Relaxed structures from a DFT study of SiN adsorbed on Si-terminated tetragonal MoSi2(112)

They can include metastable forms and reference structures, such as a clean host or a free molecule. Learned potentials proposed many of the starting structures, and made any amorphous part.

A slab (Mo24NSi61), relaxed in rev-vdW-DF2 with the first 48 atoms held:
86
Lattice="12.8556 0 0 -3.222 9.6417 0 0 0 22.5" pbc="T T F"
Si 3.178 3.18 6
Si 9.606 3.18 6
Si -0.039 6.394 6
Si 6.389 6.394 6
Si 3.172 9.608 6
Si 9.6 9.608 6
Si 5.609 2.397 6.673
Si 12.036 2.397 6.673
Si 2.392 5.611 6.673
Si 8.82 5.611 6.673
Si -0.825 8.825 6.673
Si 5.603 8.825 6.673
Mo 1.581 1.583 7.321
Mo 8.009 1.583 7.321
Mo 4.793 4.797 7.321
Mo 11.22 4.797 7.321
Mo 1.576 8.011 7.321
Mo 8.004 8.011 7.321
Si 3.982 0.769 7.968
Si 10.41 0.769 7.968
Si 0.765 3.983 7.968
Si 7.193 3.983 7.968
Si 3.977 7.197 7.968
Si 10.404 7.197 7.968
Si 3.196 3.199 8.641
Si 9.624 3.199 8.641
Si -0.02 6.413 8.641
Si 6.407 6.413 8.641
Si 3.191 9.627 8.641
Si 9.619 9.627 8.641
Mo 5.597 2.385 9.289
Mo 12.024 2.385 9.289
Mo 2.38 5.599 9.289
Mo 8.808 5.599 9.289
Mo -0.836 8.813 9.289
Mo 5.591 8.813 9.289
Si 1.57 1.571 9.937
Si 7.997 1.571 9.937
Si 4.781 4.785 9.937
Si 11.209 4.785 9.937
Si 1.564 7.999 9.937
Si 7.992 7.999 9.937
Si 4 0.787 10.609
Si 10.428 0.787 10.609
Si 0.784 4.001 10.609
Si 7.212 4.001 10.609
Si 3.995 7.215 10.609
Si 10.423 7.215 10.609
Mo 3.193 3.177 11.254
Mo 9.625 3.197 11.296
Mo -0.022 6.417 11.278
Mo 6.399 6.404 11.268
Mo 3.172 9.613 11.252
Mo 9.611 9.623 11.295
Si 5.589 2.417 11.85
Si 2.429 5.561 11.838
Si -0.828 8.821 11.845
Si 12.016 2.401 11.896
Si 8.806 5.607 11.866
Si 5.598 8.824 11.852
Si -1.584 4.833 12.474
Si 1.594 8.058 12.625
Si 7.973 1.539 12.656
Si 1.591 1.582 12.72
Si 7.994 7.991 12.718
Si 4.767 4.78 12.83
Mo 0.798 4.005 13.128
Mo 4.012 0.793 13.18
Mo 10.429 0.808 13.181
Mo 7.243 4.012 13.174
Mo 4.001 7.247 13.171
Mo 10.433 7.243 13.176
Si 3.163 3.201 13.882
Si 6.413 6.349 13.869
Si 9.608 9.548 13.897
Si 3.21 9.596 13.859
Si 9.427 2.956 14.02
Si 2.11 5.986 14.213
Si -0.296 6.147 14.215
Si 5.781 2.333 14.322
Si 5.833 8.711 14.333
Si -0.675 8.758 14.287
Si -0.52 2.215 14.386
Si 9.116 5.475 14.367
N 10.074 4.173 15.14
Si -1.075 4.234 15.682

A slab (Mo24NSi61), relaxed in rev-vdW-DF2 with the first 48 atoms held:
86
Lattice="12.8556 0 0 -3.222 9.6417 0 0 0 22.5" pbc="T T F"
Si 3.178 3.18 6
Si 9.606 3.18 6
Si -0.039 6.394 6
Si 6.389 6.394 6
Si 3.172 9.608 6
Si 9.6 9.608 6
Si 5.609 2.397 6.673
Si 12.036 2.397 6.673
Si 2.392 5.611 6.673
Si 8.82 5.611 6.673
Si -0.825 8.825 6.673
Si 5.603 8.825 6.673
Mo 1.581 1.583 7.321
Mo 8.009 1.583 7.321
Mo 4.793 4.797 7.321
Mo 11.22 4.797 7.321
Mo 1.576 8.011 7.321
Mo 8.004 8.011 7.321
Si 3.982 0.769 7.968
Si 10.41 0.769 7.968
Si 0.765 3.983 7.968
Si 7.193 3.983 7.968
Si 3.977 7.197 7.968
Si 10.404 7.197 7.968
Si 3.196 3.199 8.641
Si 9.624 3.199 8.641
Si -0.02 6.413 8.641
Si 6.407 6.413 8.641
Si 3.191 9.627 8.641
Si 9.619 9.627 8.641
Mo 5.597 2.385 9.289
Mo 12.024 2.385 9.289
Mo 2.38 5.599 9.289
Mo 8.808 5.599 9.289
Mo -0.836 8.813 9.289
Mo 5.591 8.813 9.289
Si 1.57 1.571 9.937
Si 7.997 1.571 9.937
Si 4.781 4.785 9.937
Si 11.209 4.785 9.937
Si 1.564 7.999 9.937
Si 7.992 7.999 9.937
Si 4 0.787 10.609
Si 10.428 0.787 10.609
Si 0.784 4.001 10.609
Si 7.212 4.001 10.609
Si 3.995 7.215 10.609
Si 10.423 7.215 10.609
Mo 3.191 3.186 11.274
Mo 9.624 3.192 11.254
Mo -0.031 6.408 11.264
Mo 6.394 6.399 11.272
Mo 3.173 9.621 11.251
Mo 9.617 9.621 11.262
Si 12.039 2.397 11.84
Si -0.826 8.82 11.847
Si 5.617 8.83 11.84
Si 5.631 2.392 11.866
Si 2.405 5.604 11.85
Si 8.794 5.628 11.916
Si 1.582 1.578 12.708
Si 7.997 1.583 12.723
Si 4.792 4.814 12.704
Si 11.23 4.795 12.656
Si 1.56 8.032 12.715
Si 7.972 7.966 12.831
Mo 3.987 7.252 13.143
Mo 4.032 0.812 13.197
Mo 10.458 0.813 13.155
Mo 0.795 4.031 13.179
Mo 7.259 3.996 13.184
Mo -2.413 7.229 13.182
Si 6.403 0.016 13.849
Si 9.644 3.145 13.832
Si 3.118 3.264 13.854
Si -0.09 6.418 13.861
Si 6.281 6.477 13.941
Si 9.595 9.598 13.856
Si -0.71 2.38 14.319
Si 2.254 5.899 14.325
Si -0.832 8.947 14.317
Si 5.558 8.979 14.31
Si 5.389 2.67 14.381
Si 9.139 5.42 14.491
N 6.615 3.412 15.289
Si 7.045 5.047 15.701

A slab (Mo24NSi61), relaxed in rev-vdW-DF2 with the first 48 atoms held:
86
Lattice="12.8556 0 0 -3.222 9.6417 0 0 0 22.5" pbc="T T F"
Si 3.178 3.18 6
Si 9.606 3.18 6
Si -0.039 6.394 6
Si 6.389 6.394 6
Si 3.172 9.608 6
Si 9.6 9.608 6
Si 5.609 2.397 6.673
Si 12.036 2.397 6.673
Si 2.392 5.611 6.673
Si 8.82 5.611 6.673
Si -0.825 8.825 6.673
Si 5.603 8.825 6.673
Mo 1.581 1.583 7.321
Mo 8.009 1.583 7.321
Mo 4.793 4.797 7.321
Mo 11.22 4.797 7.321
Mo 1.576 8.011 7.321
Mo 8.004 8.011 7.321
Si 3.982 0.769 7.968
Si 10.41 0.769 7.968
Si 0.765 3.983 7.968
Si 7.193 3.983 7.968
Si 3.977 7.197 7.968
Si 10.404 7.197 7.968
Si 3.196 3.199 8.641
Si 9.624 3.199 8.641
Si -0.02 6.413 8.641
Si 6.407 6.413 8.641
Si 3.191 9.627 8.641
Si 9.619 9.627 8.641
Mo 5.597 2.385 9.289
Mo 12.024 2.385 9.289
Mo 2.38 5.599 9.289
Mo 8.808 5.599 9.289
Mo -0.836 8.813 9.289
Mo 5.591 8.813 9.289
Si 1.57 1.571 9.937
Si 7.997 1.571 9.937
Si 4.781 4.785 9.937
Si 11.209 4.785 9.937
Si 1.564 7.999 9.937
Si 7.992 7.999 9.937
Si 4 0.787 10.609
Si 10.428 0.787 10.609
Si 0.784 4.001 10.609
Si 7.212 4.001 10.609
Si 3.995 7.215 10.609
Si 10.423 7.215 10.609
Mo 3.186 3.192 11.268
Mo 9.611 3.199 11.271
Mo -0.032 6.409 11.274
Mo 6.398 6.396 11.266
Mo 3.182 9.619 11.272
Mo 9.622 9.616 11.28
Si 5.625 2.388 11.857
Si 12.024 2.417 11.877
Si 2.399 5.615 11.851
Si 8.835 5.605 11.861
Si -0.841 8.831 11.855
Si 5.615 8.816 11.887
Si 1.607 1.593 12.619
Si 8.011 1.579 12.72
Si 4.783 4.811 12.725
Si 1.57 8.009 12.708
Si 7.984 8.012 12.66
Si 11.189 4.796 12.794
Mo 10.477 0.786 13.09
Mo 4.01 0.821 13.189
Mo 0.793 4.035 13.174
Mo 7.23 4.011 13.184
Mo 4.017 7.239 13.186
Mo -2.422 7.263 13.187
Si 6.336 0 13.859
Si 3.108 3.207 13.864
Si 9.55 3.298 13.934
Si -0.041 6.399 13.868
Si 6.361 6.458 13.873
Si 9.501 9.579 13.993
Si 5.455 2.681 14.333
Si 2.389 5.746 14.328
Si -0.709 8.81 14.332
Si -0.552 2.277 14.385
Si 8.689 5.869 14.351
Si 5.407 9.169 14.458
N 10.527 2.128 14.906
Si 10.495 0.452 15.746

A slab (Mo24NSi61), relaxed in rev-vdW-DF2 with the first 48 atoms held:
86
Lattice="12.8556 0 0 -3.222 9.6417 0 0 0 22.5" pbc="T T F"
Si 3.178 3.18 6
Si 9.606 3.18 6
Si -0.039 6.394 6
Si 6.389 6.394 6
Si 3.172 9.608 6
Si 9.6 9.608 6
Si 5.609 2.397 6.673
Si 12.036 2.397 6.673
Si 2.392 5.611 6.673
Si 8.82 5.611 6.673
Si -0.825 8.825 6.673
Si 5.603 8.825 6.673
Mo 1.581 1.583 7.321
Mo 8.009 1.583 7.321
Mo 4.793 4.797 7.321
Mo 11.22 4.797 7.321
Mo 1.576 8.011 7.321
Mo 8.004 8.011 7.321
Si 3.982 0.769 7.968
Si 10.41 0.769 7.968
Si 0.765 3.983 7.968
Si 7.193 3.983 7.968
Si 3.977 7.197 7.968
Si 10.404 7.197 7.968
Si 3.196 3.199 8.641
Si 9.624 3.199 8.641
Si -0.02 6.413 8.641
Si 6.407 6.413 8.641
Si 3.191 9.627 8.641
Si 9.619 9.627 8.641
Mo 5.597 2.385 9.289
Mo 12.024 2.385 9.289
Mo 2.38 5.599 9.289
Mo 8.808 5.599 9.289
Mo -0.836 8.813 9.289
Mo 5.591 8.813 9.289
Si 1.57 1.571 9.937
Si 7.997 1.571 9.937
Si 4.781 4.785 9.937
Si 11.209 4.785 9.937
Si 1.564 7.999 9.937
Si 7.992 7.999 9.937
Si 4 0.787 10.609
Si 10.428 0.787 10.609
Si 0.784 4.001 10.609
Si 7.212 4.001 10.609
Si 3.995 7.215 10.609
Si 10.423 7.215 10.609
Mo 3.18 3.193 11.27
Mo 9.615 3.18 11.262
Mo -0.024 6.401 11.263
Mo 6.405 6.403 11.268
Mo 3.182 9.621 11.281
Mo 9.595 9.617 11.322
Si 2.395 5.607 11.847
Si 5.62 2.398 11.859
Si 12.01 2.404 11.863
Si 8.816 5.613 11.862
Si -0.823 8.825 11.856
Si 5.625 8.805 11.871
Si 8.022 7.982 12.601
Si 1.585 1.595 12.681
Si 7.992 1.612 12.688
Si 4.783 4.808 12.706
Si 11.222 4.782 12.722
Si 1.567 7.998 12.69
Mo -2.382 7.218 13.135
Mo 3.995 0.826 13.174
Mo 10.435 0.798 13.214
Mo 0.805 4.035 13.177
Mo 7.243 4.042 13.175
Mo 4.028 7.23 13.175
Si 6.226 0.023 13.867
Si 3.133 3.219 13.868
Si 9.658 3.154 13.858
Si -0.023 6.418 13.863
Si 6.405 6.436 13.892
Si 9.633 9.54 14.018
Si -0.589 2.323 14.332
Si 5.476 2.713 14.342
Si 2.39 5.764 14.337
Si -0.759 8.847 14.337
Si 5.2 9.195 14.311
Si 9.097 5.479 14.353
Si 7.762 8.405 15.177
N 6.53 9.634 15.26

A slab (Mo24NSi61), relaxed in rev-vdW-DF2 with the first 48 atoms held:
86
Lattice="12.8556 0 0 -3.222 9.6417 0 0 0 22.5" pbc="T T F"
Si 3.178 3.18 6
Si 9.606 3.18 6
Si -0.039 6.394 6
Si 6.389 6.394 6
Si 3.172 9.608 6
Si 9.6 9.608 6
Si 5.609 2.397 6.673
Si 12.036 2.397 6.673
Si 2.392 5.611 6.673
Si 8.82 5.611 6.673
Si -0.825 8.825 6.673
Si 5.603 8.825 6.673
Mo 1.581 1.583 7.321
Mo 8.009 1.583 7.321
Mo 4.793 4.797 7.321
Mo 11.22 4.797 7.321
Mo 1.576 8.011 7.321
Mo 8.004 8.011 7.321
Si 3.982 0.769 7.968
Si 10.41 0.769 7.968
Si 0.765 3.983 7.968
Si 7.193 3.983 7.968
Si 3.977 7.197 7.968
Si 10.404 7.197 7.968
Si 3.196 3.199 8.641
Si 9.624 3.199 8.641
Si -0.02 6.413 8.641
Si 6.407 6.413 8.641
Si 3.191 9.627 8.641
Si 9.619 9.627 8.641
Mo 5.597 2.385 9.289
Mo 12.024 2.385 9.289
Mo 2.38 5.599 9.289
Mo 8.808 5.599 9.289
Mo -0.836 8.813 9.289
Mo 5.591 8.813 9.289
Si 1.57 1.571 9.937
Si 7.997 1.571 9.937
Si 4.781 4.785 9.937
Si 11.209 4.785 9.937
Si 1.564 7.999 9.937
Si 7.992 7.999 9.937
Si 4 0.787 10.609
Si 10.428 0.787 10.609
Si 0.784 4.001 10.609
Si 7.212 4.001 10.609
Si 3.995 7.215 10.609
Si 10.423 7.215 10.609
Mo 3.19 3.188 11.259
Mo 9.624 3.182 11.27
Mo -0.026 6.401 11.264
Mo 6.392 6.416 11.286
Mo 3.186 9.619 11.275
Mo 9.607 9.618 11.271
Si 2.391 5.612 11.849
Si 5.599 2.408 11.884
Si 12.033 2.414 11.858
Si 8.842 5.597 11.873
Si -0.819 8.832 11.853
Si 5.594 8.829 11.857
Si 8.025 8.031 12.613
Si 1.601 1.572 12.723
Si 8.003 1.59 12.706
Si 4.793 4.774 12.665
Si 1.589 7.986 12.728
Si 11.211 4.772 12.814
Mo 7.215 4.051 13.093
Mo 4.028 0.805 13.181
Mo 10.44 0.789 13.19
Mo 0.823 4.012 13.159
Mo -2.408 7.23 13.175
Mo 4.039 7.236 13.208
Si 3.249 3.142 13.864
Si 9.739 3.117 13.943
Si 0.009 6.35 13.861
Si 3.199 9.568 13.857
Si 9.631 9.556 13.869
Si 6.382 6.27 14.009
Si -0.555 2.277 14.337
Si 2.637 5.472 14.33
Si -0.599 8.727 14.322
Si 5.783 8.745 14.331
Si 8.735 5.85 14.387
Si 5.944 2.212 14.456
N 8.556 4.083 14.916
Si 6.882 4.058 15.758
